Relaxed structures from a DFT study of Ni(iPr-dad) adsorbed on Ni-terminated δ-Ni2Si(100) (axes b < a < c)

They can include metastable forms and reference structures, such as a clean host or a free molecule. Learned potentials proposed many of the starting structures, and made any amorphous part.

A slab (C8H16N2Ni73Si36), relaxed in rev-vdW-DF2 with the first 48 atoms held:
135
Lattice="13.1821 0 0 -5.6624 11.904 0 0 0 25" pbc="T T F"
Ni -0.02 1.707 6
Ni 10.021 3.691 6
Ni 6.881 5.675 6
Ni 3.74 7.659 6
Ni 0.599 9.643 6
Ni -2.542 11.627 6
Ni 4.464 1.849 6.646
Ni 1.323 3.833 6.646
Ni -1.818 5.817 6.646
Ni 8.223 7.801 6.646
Ni 5.083 9.785 6.646
Ni 1.942 11.769 6.646
Si 8.826 1.8 6.872
Si 5.686 3.784 6.872
Si 2.545 5.768 6.872
Si -0.596 7.752 6.872
Si -3.737 9.736 6.872
Si 6.305 11.72 6.872
Si 2.235 1.8 7.232
Si -0.905 3.784 7.232
Si 9.136 5.768 7.232
Si 5.995 7.752 7.232
Si 2.854 9.736 7.232
Si -0.286 11.72 7.232
Ni 11.055 1.849 7.459
Ni 7.914 3.833 7.459
Ni 4.773 5.817 7.459
Ni 1.632 7.801 7.459
Ni -1.508 9.785 7.459
Ni -4.649 11.769 7.459
Ni 6.571 1.707 8.104
Ni 3.43 3.691 8.104
Ni 0.289 5.675 8.104
Ni -2.851 7.659 8.104
Ni 7.19 9.643 8.104
Ni 4.049 11.627 8.104
Ni 3.47 0.277 8.508
Ni 0.33 2.261 8.508
Ni 10.371 4.245 8.508
Ni 7.23 6.229 8.508
Ni 4.09 8.213 8.508
Ni 0.949 10.197 8.508
Ni 12.169 0.135 9.154
Ni 9.028 2.119 9.154
Ni 5.887 4.103 9.154
Ni 2.747 6.087 9.154
Ni -0.394 8.071 9.154
Ni -3.535 10.055 9.154
Si 1.528 4.133 9.252
Si -1.625 6.148 9.33
Si 7.808 0.186 9.353
Si 4.668 2.163 9.368
Si 8.422 8.122 9.353
Si 5.284 10.107 9.365
Si 1.184 0.144 9.783
Si 11.242 2.118 9.808
Si 8.088 4.109 9.782
Si 4.961 6.1 9.773
Si 1.797 8.085 9.787
Si -1.337 10.068 9.799
Ni 5.555 0.104 9.922
Ni 2.428 2.069 9.936
Ni -0.72 4.085 9.86
Ni 9.317 6.057 9.914
Ni 6.171 8.035 9.931
Ni 3.039 10.025 9.925
Ni 10.039 0.241 10.548
Ni 6.884 2.219 10.536
Ni -2.537 8.174 10.534
Ni 7.491 10.13 10.517
Ni 3.8 4.186 10.566
Ni 0.582 6.191 10.572
Ni 10.046 3.73 11.033
Ni 6.935 5.723 11.027
Ni 3.754 7.712 11.035
Ni 0.634 9.7 11.032
Ni 0.04 1.776 11.106
Ni -2.519 11.68 11.087
Ni 1.382 3.822 11.432
Ni 4.403 1.855 11.622
Ni -1.805 5.824 11.572
Ni 8.214 7.767 11.581
Ni 5.06 9.757 11.599
Ni 1.922 11.748 11.578
Si 2.546 5.77 11.977
Si -1.029 3.794 12.102
Ni -4.723 11.684 12.146
Ni 7.897 3.798 12.212
Si 9.146 5.739 12.245
Ni 4.809 5.821 12.198
Ni 1.588 7.787 12.234
Ni -1.499 9.721 12.221
Si -0.311 11.717 12.242
Si 8.784 1.715 12.307
Ni 11.042 1.786 12.263
Si 5.643 3.704 12.283
Si 5.999 7.751 12.266
Si -3.765 9.646 12.269
Si 2.83 9.717 12.258
Si 2.214 1.732 12.385
Si -0.641 7.613 12.38
Si 6.216 11.604 12.357
Ni 6.546 1.664 12.896
Ni 3.406 3.821 12.947
Ni -2.88 7.609 12.909
Ni 7.181 9.586 12.904
Ni 3.993 11.572 12.927
Ni 0.411 5.514 12.996
Ni 0.398 2.951 13.52
N 1.978 1.884 14.227
H -4.464 11.899 14.494
N 0.996 4.512 14.553
C 2.878 2.925 14.679
C 2.407 4.245 14.74
H -1.967 11.72 14.704
H -1.619 5.336 15.028
C 1.755 0.716 15.129
H 3.809 2.628 15.17
H 2.985 5 15.284
H -1.423 3.614 15.442
C 3.057 0.052 15.568
H 0.235 6.996 15.585
C -1.173 4.641 15.758
C 0.334 4.845 15.853
H -0.093 1.507 15.956
H -2.832 11.011 16.084
H 3.627 0.684 16.267
C 0.87 1.104 16.308
C 0.667 6.274 16.295
H 1.75 6.452 16.345
H 0.739 4.139 16.603
H -1.638 4.825 16.738
H 0.665 0.223 16.935
H 1.36 1.862 16.939
H 0.247 6.464 17.294

A slab (C8H16N2Ni73Si36), relaxed in rev-vdW-DF2 with the first 48 atoms held:
135
Lattice="13.1821 0 0 -5.6624 11.904 0 0 0 25" pbc="T T F"
Ni -0.02 1.707 6
Ni 10.021 3.691 6
Ni 6.881 5.675 6
Ni 3.74 7.659 6
Ni 0.599 9.643 6
Ni -2.542 11.627 6
Ni 4.464 1.849 6.646
Ni 1.323 3.833 6.646
Ni -1.818 5.817 6.646
Ni 8.223 7.801 6.646
Ni 5.083 9.785 6.646
Ni 1.942 11.769 6.646
Si 8.826 1.8 6.872
Si 5.686 3.784 6.872
Si 2.545 5.768 6.872
Si -0.596 7.752 6.872
Si -3.737 9.736 6.872
Si 6.305 11.72 6.872
Si 2.235 1.8 7.232
Si -0.905 3.784 7.232
Si 9.136 5.768 7.232
Si 5.995 7.752 7.232
Si 2.854 9.736 7.232
Si -0.286 11.72 7.232
Ni 11.055 1.849 7.459
Ni 7.914 3.833 7.459
Ni 4.773 5.817 7.459
Ni 1.632 7.801 7.459
Ni -1.508 9.785 7.459
Ni -4.649 11.769 7.459
Ni 6.571 1.707 8.104
Ni 3.43 3.691 8.104
Ni 0.289 5.675 8.104
Ni -2.851 7.659 8.104
Ni 7.19 9.643 8.104
Ni 4.049 11.627 8.104
Ni 3.47 0.277 8.508
Ni 0.33 2.261 8.508
Ni 10.371 4.245 8.508
Ni 7.23 6.229 8.508
Ni 4.09 8.213 8.508
Ni 0.949 10.197 8.508
Ni 12.169 0.135 9.154
Ni 9.028 2.119 9.154
Ni 5.887 4.103 9.154
Ni 2.747 6.087 9.154
Ni -0.394 8.071 9.154
Ni -3.535 10.055 9.154
Si 1.52 4.145 9.208
Si 7.811 0.184 9.355
Si 4.681 2.165 9.352
Si -1.626 6.149 9.352
Si 8.422 8.125 9.355
Si 5.288 10.11 9.368
Si 1.184 0.14 9.799
Si 11.23 2.121 9.799
Si 8.09 4.105 9.796
Si 4.954 6.094 9.786
Si 1.805 8.083 9.786
Si -1.338 10.061 9.796
Ni 5.558 0.096 9.917
Ni 2.431 2.087 9.858
Ni -0.73 4.084 9.858
Ni 9.311 6.053 9.916
Ni 6.173 8.043 9.929
Ni 3.041 10.021 9.929
Ni 6.883 2.21 10.54
Ni -2.531 8.158 10.54
Ni 10.042 0.238 10.552
Ni 3.799 4.172 10.576
Ni 0.565 6.215 10.577
Ni 7.513 10.163 10.552
Ni 6.918 5.728 11.033
Ni 0.63 9.699 11.033
Ni 0.027 1.781 11.058
Ni 10.036 3.7 11.071
Ni 3.755 7.684 11.054
Ni -2.54 11.644 11.071
Ni 1.366 3.902 11.374
Ni 4.417 1.804 11.585
Ni -1.839 5.756 11.585
Ni 8.207 7.778 11.58
Ni 5.057 9.745 11.599
Ni 1.928 11.745 11.58
Si 2.184 1.774 12.126
Si -0.906 3.726 12.125
Si 2.53 5.745 12.106
Ni 7.852 3.796 12.224
Si 9.112 5.735 12.241
Ni 4.78 5.765 12.219
Ni 1.582 7.785 12.22
Ni -1.515 9.713 12.224
Si -0.305 11.684 12.241
Si 8.788 1.724 12.315
Ni 11.06 1.773 12.26
Si 5.581 3.66 12.317
Si -0.663 7.604 12.317
Si 5.984 7.721 12.26
Si -3.788 9.669 12.315
Si 2.832 9.713 12.26
Ni -4.72 11.741 12.26
Si 6.218 11.582 12.374
Ni 6.538 1.643 12.898
Ni -2.895 7.601 12.899
Ni 7.164 9.568 12.928
Ni 3.993 11.571 12.928
Ni 3.309 3.664 12.993
Ni 0.315 5.553 12.994
Ni 0.784 2.977 13.577
H 3.24 1.153 14.501
H -1.929 4.396 14.494
N 2.448 3.074 14.666
N 0.145 4.517 14.664
C 3.074 1.878 15.315
H 5.109 2.663 15.252
C -1.205 4.561 15.31
H -1.382 6.735 15.25
C 2.379 4.234 15.435
C 1.219 4.962 15.434
H 1.15 0.99 15.801
H 12.012 2.442 15.792
C 4.427 2.168 15.962
H 3.244 4.543 16.028
C -1.533 5.904 15.959
H 1.12 5.876 16.026
H 4.888 1.218 16.27
C 2.088 1.262 16.308
C -1.333 3.404 16.301
H -2.59 5.906 16.264
H 10.842 3.395 16.743
H 2.518 0.351 16.752
H 4.334 2.796 16.861
H -0.93 6.092 16.86
H 1.855 1.968 17.12
H -0.596 3.499 17.114

A slab (C8H16N2Ni73Si36), relaxed in rev-vdW-DF2 with the first 48 atoms held:
135
Lattice="13.1821 0 0 -5.6624 11.904 0 0 0 25" pbc="T T F"
Ni -0.02 1.707 6
Ni 10.021 3.691 6
Ni 6.881 5.675 6
Ni 3.74 7.659 6
Ni 0.599 9.643 6
Ni -2.542 11.627 6
Ni 4.464 1.849 6.646
Ni 1.323 3.833 6.646
Ni -1.818 5.817 6.646
Ni 8.223 7.801 6.646
Ni 5.083 9.785 6.646
Ni 1.942 11.769 6.646
Si 8.826 1.8 6.872
Si 5.686 3.784 6.872
Si 2.545 5.768 6.872
Si -0.596 7.752 6.872
Si -3.737 9.736 6.872
Si 6.305 11.72 6.872
Si 2.235 1.8 7.232
Si -0.905 3.784 7.232
Si 9.136 5.768 7.232
Si 5.995 7.752 7.232
Si 2.854 9.736 7.232
Si -0.286 11.72 7.232
Ni 11.055 1.849 7.459
Ni 7.914 3.833 7.459
Ni 4.773 5.817 7.459
Ni 1.632 7.801 7.459
Ni -1.508 9.785 7.459
Ni -4.649 11.769 7.459
Ni 6.571 1.707 8.104
Ni 3.43 3.691 8.104
Ni 0.289 5.675 8.104
Ni -2.851 7.659 8.104
Ni 7.19 9.643 8.104
Ni 4.049 11.627 8.104
Ni 3.47 0.277 8.508
Ni 0.33 2.261 8.508
Ni 10.371 4.245 8.508
Ni 7.23 6.229 8.508
Ni 4.09 8.213 8.508
Ni 0.949 10.197 8.508
Ni 12.169 0.135 9.154
Ni 9.028 2.119 9.154
Ni 5.887 4.103 9.154
Ni 2.747 6.087 9.154
Ni -0.394 8.071 9.154
Ni -3.535 10.055 9.154
Si 1.521 4.147 9.214
Si 7.811 0.185 9.358
Si 4.686 2.165 9.351
Si -1.628 6.153 9.351
Si 8.423 8.125 9.358
Si 5.29 10.114 9.377
Si 1.183 0.134 9.795
Ni 2.436 2.086 9.837
Si 11.224 2.118 9.795
Ni -0.733 4.087 9.838
Si 8.09 4.109 9.795
Si 4.954 6.094 9.788
Si 1.805 8.083 9.788
Si -1.335 10.063 9.795
Ni 5.557 0.098 9.928
Ni 9.313 6.052 9.928
Ni 6.174 8.046 9.93
Ni 3.043 10.023 9.93
Ni 6.887 2.218 10.54
Ni -2.526 8.164 10.54
Ni 10.043 0.246 10.562
Ni 3.791 4.173 10.589
Ni 0.57 6.208 10.589
Ni 7.52 10.167 10.562
Ni 0.006 1.748 11.019
Ni 6.906 5.72 11.045
Ni 0.628 9.686 11.045
Ni 10.046 3.696 11.066
Ni 3.758 7.688 11.055
Ni -2.548 11.651 11.066
Ni 1.331 3.845 11.381
Ni 4.416 1.825 11.593
Ni -1.819 5.764 11.594
Ni 8.209 7.778 11.582
Ni 5.063 9.753 11.608
Ni 1.928 11.746 11.582
Si 2.525 5.736 12.019
Si 2.192 1.752 12.087
Si -0.93 3.724 12.087
Ni 7.873 3.796 12.225
Si 9.122 5.742 12.248
Ni -1.524 9.732 12.225
Si -0.303 11.695 12.248
Si 8.802 1.721 12.317
Ni 11.077 1.77 12.295
Si 5.603 3.678 12.294
Ni 4.764 5.768 12.254
Si -0.656 7.631 12.294
Si 5.982 7.719 12.254
Ni 1.592 7.772 12.254
Si -3.797 9.68 12.317
Si 2.831 9.709 12.255
Ni -4.731 11.755 12.295
Si 6.215 11.577 12.437
Ni 6.547 1.653 12.897
Ni -2.89 7.614 12.897
Ni 7.163 9.56 12.94
Ni 3.986 11.567 12.94
Ni 3.292 3.69 13.007
Ni 0.35 5.549 13.007
Ni 0.56 2.627 13.474
H 3.189 0.96 14.549
N 2.291 2.833 14.487
N 0.007 4.279 14.488
H 11.111 4.292 14.553
C 2.409 4.168 14.804
C 1.163 4.957 14.804
H 4.988 2.626 15.139
H -1.33 6.63 15.143
C 2.986 1.77 15.271
C -1.251 4.454 15.274
H 3.204 4.501 15.482
H 1.124 5.818 15.481
H 1.083 0.88 15.836
H 11.939 2.353 15.839
C 4.307 2.202 15.895
C -1.423 5.833 15.899
C 2.005 1.238 16.317
H 4.798 1.321 16.334
C -1.311 3.34 16.32
H -2.429 5.901 16.338
H 4.166 2.938 16.702
H -0.696 6.019 16.705
H 2.461 0.399 16.863
H 10.919 3.394 16.868
H 1.742 2.024 17.043
H -0.487 3.437 17.045

A slab (C8H16N2Ni73Si36), relaxed in rev-vdW-DF2 with the first 48 atoms held:
135
Lattice="13.1821 0 0 -5.6624 11.904 0 0 0 25" pbc="T T F"
Ni -0.02 1.707 6
Ni 10.021 3.691 6
Ni 6.881 5.675 6
Ni 3.74 7.659 6
Ni 0.599 9.643 6
Ni -2.542 11.627 6
Ni 4.464 1.849 6.646
Ni 1.323 3.833 6.646
Ni -1.818 5.817 6.646
Ni 8.223 7.801 6.646
Ni 5.083 9.785 6.646
Ni 1.942 11.769 6.646
Si 8.826 1.8 6.872
Si 5.686 3.784 6.872
Si 2.545 5.768 6.872
Si -0.596 7.752 6.872
Si -3.737 9.736 6.872
Si 6.305 11.72 6.872
Si 2.235 1.8 7.232
Si -0.905 3.784 7.232
Si 9.136 5.768 7.232
Si 5.995 7.752 7.232
Si 2.854 9.736 7.232
Si -0.286 11.72 7.232
Ni 11.055 1.849 7.459
Ni 7.914 3.833 7.459
Ni 4.773 5.817 7.459
Ni 1.632 7.801 7.459
Ni -1.508 9.785 7.459
Ni -4.649 11.769 7.459
Ni 6.571 1.707 8.104
Ni 3.43 3.691 8.104
Ni 0.289 5.675 8.104
Ni -2.851 7.659 8.104
Ni 7.19 9.643 8.104
Ni 4.049 11.627 8.104
Ni 3.47 0.277 8.508
Ni 0.33 2.261 8.508
Ni 10.371 4.245 8.508
Ni 7.23 6.229 8.508
Ni 4.09 8.213 8.508
Ni 0.949 10.197 8.508
Ni 12.169 0.135 9.154
Ni 9.028 2.119 9.154
Ni 5.887 4.103 9.154
Ni 2.747 6.087 9.154
Ni -0.394 8.071 9.154
Ni -3.535 10.055 9.154
Si 5.275 10.084 9.245
Si 7.795 0.194 9.335
Si 4.657 2.173 9.373
Si 1.527 4.158 9.369
Si -1.611 6.137 9.37
Si 8.435 8.1 9.358
Si 11.245 2.162 9.717
Si 1.211 0.161 9.76
Si 8.101 4.115 9.797
Si 4.947 6.094 9.793
Si 1.813 8.087 9.791
Si -1.324 10.059 9.782
Ni 5.56 0.11 9.92
Ni 9.323 6.045 9.945
Ni 6.177 8.034 9.904
Ni 3.038 10.047 9.893
Ni 2.412 2.098 9.96
Ni -0.72 4.076 9.951
Ni 6.877 2.234 10.528
Ni 0.614 6.197 10.54
Ni -2.526 8.162 10.534
Ni 7.554 10.096 10.539
Ni 10.008 0.351 10.613
Ni 3.758 4.217 10.552
Ni 6.913 5.744 11.042
Ni 0.634 9.696 11.044
Ni -2.46 11.682 11.001
Ni -0.064 1.753 11.066
Ni 10.073 3.6 11.101
Ni 3.767 7.715 11.064
Ni 5.052 9.788 11.451
Ni 4.436 1.824 11.608
Ni 1.306 3.808 11.599
Ni -1.861 5.761 11.597
Ni 8.17 7.806 11.614
Ni 1.95 11.735 11.571
Si 6.283 11.697 11.74
Ni -4.576 11.719 12.131
Si 8.774 1.738 12.178
Ni 7.871 3.817 12.204
Ni 4.76 5.807 12.232
Ni 1.6 7.762 12.225
Si 5.968 7.797 12.238
Ni -1.529 9.744 12.206
Si 2.836 9.699 12.216
Si 2.207 1.792 12.312
Si -0.926 3.747 12.274
Si 5.617 3.707 12.32
Si 2.494 5.688 12.323
Si 9.103 5.751 12.268
Si -0.66 7.65 12.302
Si -3.794 9.625 12.271
Si -0.285 11.697 12.251
Ni 11.034 1.805 12.652
Ni 6.559 1.66 12.883
Ni 3.395 3.656 12.927
Ni 0.252 5.621 12.907
Ni -2.887 7.606 12.9
Ni 7.071 9.756 12.987
Ni 4.063 11.506 12.98
Ni 12.678 0.331 13.786
N 11.203 1.309 14.56
N 6.418 10.597 14.599
H 9.634 3.564 14.688
C 4.986 10.856 14.707
C 10.242 0.298 14.846
H -1.122 3.108 15.113
H 4.374 10.052 15.13
H -4.153 9.823 15.25
H 9.32 0.57 15.372
C 11.296 2.434 15.536
H 7.2 8.084 15.508
C 9.991 3.219 15.67
H -4.457 11.516 15.707
C 6.994 10.203 15.922
C -4.689 10.468 15.964
H 9.194 2.621 16.139
H 5.607 8.52 16.177
C 6.684 8.735 16.23
H 10.159 4.102 16.304
H 6.5 10.839 16.681
H -0.426 1.396 16.778
C 11.796 1.921 16.888
H -4.302 10.263 16.973
H 7.029 8.483 17.244
H 11.069 1.23 17.342
H -1.241 2.764 17.579
